Relaxed point defects in Se3Sr4Sb2Al2 (R-3m)

Each is one defect in a periodic cell, named by the atoms that it adds and removes. Nearby atoms may have rearranged, and its site needn't be the most stable one. Unless it was free, the lattice is the bulk crystal's, which may come from another functional.

One Se vacancy (Al14Sb14Se20Sr28), relaxed in r2SCAN:
76
Lattice="8.8175 7.6362 0 -11.0219 3.8181 0 -11.0219 1.2727 19.9376" pbc="T T T"
Se -11.022 3.818 0.006
Se -6.623 3.823 0.012
Se -2.204 3.818 0.006
Se 2.203 3.818 0.005
Se -4.409 7.636 0.003
Se 0.001 7.626 0.012
Se 4.417 7.642 0.012
Sr -2.196 1.279 1.828
Sr -8.827 5.095 1.828
Sr -4.409 5.091 1.823
Sr 0 5.08 1.828
Sr 4.408 5.09 1.823
Sr -2.205 8.91 1.823
Sr 2.204 8.909 1.824
Se -4.407 2.546 3.641
Se -6.616 6.363 3.641
Se -2.204 6.361 3.64
Se 2.204 6.363 3.641
Se -4.408 10.184 3.641
Se -0.001 10.183 3.642
Sr -11.022 3.831 5.445
Sr -2.193 3.811 5.445
Sr -8.829 7.631 5.445
Sr -4.409 7.636 5.45
Sr -6.617 3.819 5.451
Sr 0.001 7.632 5.451
Sr 4.411 7.64 5.451
Sb -13.226 5.091 7.663
Sb -8.817 5.092 7.664
Sb -4.403 5.087 7.65
Sb 0 5.09 7.664
Sb -6.619 8.906 7.651
Sb -2.205 8.916 7.65
Sb 2.204 8.909 7.662
Al -8.819 2.546 8.696
Al -4.407 2.546 8.696
Al -11.022 6.363 8.698
Al -6.608 6.361 8.693
Al -2.205 6.369 8.693
Al -8.818 10.18 8.697
Al -4.413 10.179 8.693
Al -8.817 2.544 11.243
Al -4.409 2.545 11.243
Al -11.021 6.364 11.243
Al -6.612 6.363 11.24
Al -2.205 6.366 11.24
Al -8.817 10.182 11.244
Al -4.41 10.181 11.24
Sb -15.43 3.818 12.28
Sb -11.022 3.818 12.277
Sb -6.613 3.818 12.279
Sb -13.226 7.638 12.277
Sb -8.816 7.636 12.278
Sb -4.409 7.637 12.279
Sb 0 7.636 12.28
Sr -17.636 5.091 14.489
Sr -13.225 5.091 14.487
Sr -8.818 5.09 14.487
Sr -4.408 5.091 14.488
Sr -11.022 8.908 14.488
Sr -6.613 8.909 14.49
Sr -2.205 8.909 14.488
Se -13.228 2.546 16.304
Se -8.817 2.544 16.304
Se -15.431 6.364 16.304
Se -11.021 6.364 16.304
Se -6.613 6.364 16.303
Se -13.226 10.181 16.304
Se -8.818 10.181 16.305
Sr -15.432 3.82 18.125
Sr -11.022 3.818 18.123
Sr -17.636 7.636 18.123
Sr -13.226 7.636 18.123
Sr -8.815 7.636 18.124
Sr -4.409 7.636 18.123
Sr -11.023 11.452 18.125
